Relaxed structures: Fm-3m Al(110) on Fd-3m Y2Ti2O7(110)

6 cells of Al(110) on 1 of Y2Ti2O7(110), with [1-1-1] along [1-10]; the film is strained by +3.5% and +3.5% in the plane and −2.2% along its normal. The learned potential PET-MAD placed the film on the substrate, for up to three pairs of terminations. DFT then relaxed up to 6 Å on each side of the interface, with the rest of the substrate held and the rest of the film rigid, and the same atoms of each slab alone.

The interface (Al54O84Ti24Y24), relaxed in r2SCAN+rVV10:
186
Lattice="7.1271 0 0 0 10.0793 0 0 0 48" pbc="T T F"
O 2 2.576 6.648
O 5.124 2.575 6.645
Ti 3.562 3.559 7.001
Y 7.125 4.025 6.965
O 2.16 5.068 7.182
O 4.972 5.071 7.183
O 0.002 5.932 8.268
O 0 9.928 8.54
O 3.562 0.152 8.59
Y 1.793 1.359 8.623
Y 5.333 1.358 8.623
O 3.564 7.019 8.58
O 7.126 2.785 8.661
O 3.563 3.017 8.717
Ti 1.869 6.147 8.673
Ti 5.257 6.149 8.672
O 1.45 7.645 9.934
O 5.677 7.645 9.934
O 2 5.03 10.105
O 5.125 5.031 10.103
Y 3.565 8.757 10.123
Ti 0 8.946 10.103
Y 0.001 3.649 10.619
Ti 3.565 3.728 10.577
O 1.444 0.04 10.735
O 5.68 0.04 10.732
O 2.118 2.55 10.779
O 5.009 2.55 10.78
O 3.562 7.64 12.118
O 3.566 0.519 12.244
Ti 1.795 1.181 12.213
Ti 5.347 1.183 12.214
O 0 2.076 12.226
O 3.563 4.652 12.175
O 7.125 5.097 12.232
Y 5.402 6.449 12.18
Y 1.722 6.451 12.178
O 7.126 8.039 12.181
O 1.461 0 13.658
O 5.666 0 13.658
O 2.103 2.52 13.658
O 5.024 2.52 13.658
Y 0 3.78 13.979
Ti 3.564 3.78 13.979
Ti 0 8.819 13.979
Y 3.564 8.819 13.979
O 2.103 5.04 14.3
O 5.024 5.04 14.3
O 1.461 7.559 14.3
O 5.666 7.559 14.3
O 3.564 0 15.761
Y 1.782 1.26 15.761
Y 5.345 1.26 15.761
O 0 2.52 15.761
O 3.564 2.974 15.761
O 0 5.494 15.761
Ti 1.782 6.3 15.761
Ti 5.345 6.3 15.761
O 3.564 7.106 15.761
O 0 9.625 15.761
O 2.103 5.04 17.222
O 5.024 5.04 17.222
O 1.461 7.559 17.222
O 5.666 7.559 17.222
Y 0 3.78 17.543
Ti 3.564 3.78 17.543
Ti 0 8.819 17.543
Y 3.564 8.819 17.543
O 1.461 0 17.863
O 5.666 0 17.863
O 2.103 2.52 17.863
O 5.024 2.52 17.863
O 3.564 0.454 19.324
Ti 1.782 1.26 19.324
Ti 5.345 1.26 19.324
O 0 2.066 19.324
O 3.564 4.586 19.324
O 0 5.04 19.324
Y 1.782 6.3 19.324
Y 5.345 6.3 19.324
O 3.564 7.559 19.324
O 0 8.013 19.324
O 1.461 0 20.785
O 5.666 0 20.785
O 2.103 2.52 20.785
O 5.024 2.52 20.785
Y 0 3.78 21.106
Ti 3.564 3.78 21.106
Ti 0 8.819 21.106
Y 3.564 8.819 21.106
O 2.103 5.04 21.427
O 5.024 5.04 21.427
O 1.461 7.559 21.427
O 5.666 7.559 21.427
O 3.569 0.05 22.839
Y 5.305 1.371 22.849
Y 1.843 1.395 22.882
O 0 2.579 22.939
O 3.566 2.996 22.884
O 0.002 5.54 22.856
Ti 1.77 6.248 22.856
Ti 5.355 6.241 22.862
O 3.566 7.107 22.863
O 7.104 9.62 22.922
O 2.12 5.078 24.344
O 5.014 5.081 24.348
O 1.448 7.573 24.326
O 5.689 7.568 24.337
Y 3.557 8.691 24.488
Ti 0.009 8.728 24.585
Y 0.009 3.751 24.9
Ti 3.548 3.945 24.918
O 1.572 10.077 24.917
O 5.542 10.072 24.976
O 2.083 2.599 25.073
O 5.019 2.604 25.058
Ti 1.699 1.147 26.314
Ti 5.357 1.216 26.287
O 3.608 7.829 26.407
O 7.104 1.967 26.46
O 3.592 4.839 26.516
O 0.012 5.176 26.471
Y 1.826 6.352 26.506
Y 5.366 6.382 26.461
O 0.009 7.984 26.484
O 3.518 0.945 26.754
O 1.368 9.932 27.706
O 5.598 0.11 27.881
Ti 6.9 8.983 28.074
Y 3.467 9.07 28.235
O 2.277 7.069 28.582
O 5.47 7.624 28.596
Al 2.453 6.323 30.164
Al 5.257 2.804 30.424
Al 0.389 4.424 30.427
Al 5.446 7.649 30.391
Al 2.957 1.226 30.525
Al 0.674 9.442 30.614
Al 2.851 3.729 31.635
Al 5.328 0.241 31.696
Al 0.526 1.931 31.707
Al 5.16 5.284 31.711
Al 3.062 8.659 31.697
Al 0.455 6.917 31.879
Al 5.249 2.767 33.129
Al 0.485 4.419 33.129
Al 2.878 6.15 33.093
Al 2.9 1.106 33.157
Al 5.28 7.824 33.174
Al 0.527 9.488 33.203
Al 5.278 0.262 34.502
Al 0.496 1.923 34.487
Al 2.891 3.632 34.48
Al 5.253 5.298 34.506
Al 2.893 8.641 34.509
Al 0.517 6.959 34.556
Al 2.888 1.093 35.877
Al 5.264 2.773 35.877
Al 0.512 4.452 35.877
Al 2.888 6.132 35.877
Al 5.264 7.812 35.877
Al 0.512 9.492 35.877
Al 5.263 0.25 37.28
Al 0.511 1.93 37.28
Al 2.887 3.61 37.28
Al 5.263 5.29 37.28
Al 0.511 6.97 37.28
Al 2.887 8.65 37.28
Al 2.887 1.089 38.603
Al 5.263 2.769 38.603
Al 0.511 4.449 38.603
Al 2.887 6.129 38.603
Al 5.263 7.809 38.603
Al 0.511 9.489 38.603
Al 5.257 0.246 40.079
Al 0.506 1.926 40.079
Al 2.881 3.606 40.079
Al 5.257 5.286 40.079
Al 0.506 6.966 40.079
Al 2.881 8.646 40.079
Al 2.882 1.086 41.309
Al 5.258 2.766 41.309
Al 0.506 4.446 41.309
Al 2.882 6.126 41.309
Al 5.258 7.806 41.309
Al 0.506 9.486 41.309

The strained slab of Fm-3m Al(110) alone (Al54), relaxed in r2SCAN+rVV10:
54
Lattice="7.1271 0 0 0 10.0793 0 0 0 24" pbc="T T F"
Al 2.893 1.094 6.553
Al 5.269 2.774 6.554
Al 0.518 4.454 6.553
Al 2.893 6.133 6.553
Al 5.269 7.813 6.553
Al 0.518 9.493 6.553
Al 5.269 0.255 7.841
Al 0.518 1.935 7.842
Al 2.894 3.615 7.842
Al 5.27 5.295 7.841
Al 0.518 6.974 7.841
Al 2.894 8.654 7.841
Al 2.896 1.097 9.257
Al 5.272 2.777 9.257
Al 0.521 4.457 9.257
Al 2.896 6.136 9.257
Al 5.272 7.816 9.257
Al 0.521 9.496 9.257
Al 5.273 0.258 10.618
Al 0.522 1.938 10.618
Al 2.897 3.618 10.618
Al 5.273 5.298 10.618
Al 0.522 6.978 10.618
Al 2.897 8.657 10.618
Al 2.899 1.1 11.993
Al 5.275 2.78 11.993
Al 0.524 4.46 11.993
Al 2.899 6.139 11.993
Al 5.275 7.819 11.993
Al 0.524 9.499 11.993
Al 5.274 0.257 13.396
Al 0.523 1.937 13.396
Al 2.898 3.617 13.396
Al 5.274 5.297 13.396
Al 0.523 6.977 13.396
Al 2.898 8.657 13.396
Al 2.898 1.096 14.719
Al 5.274 2.776 14.719
Al 0.523 4.456 14.719
Al 2.898 6.136 14.719
Al 5.274 7.816 14.719
Al 0.523 9.496 14.719
Al 5.268 0.253 16.195
Al 0.517 1.933 16.195
Al 2.892 3.613 16.195
Al 5.268 5.293 16.195
Al 0.517 6.973 16.195
Al 2.892 8.653 16.195
Al 2.893 1.093 17.426
Al 5.269 2.773 17.426
Al 0.518 4.453 17.426
Al 2.893 6.133 17.426
Al 5.269 7.813 17.426
Al 0.518 9.493 17.426
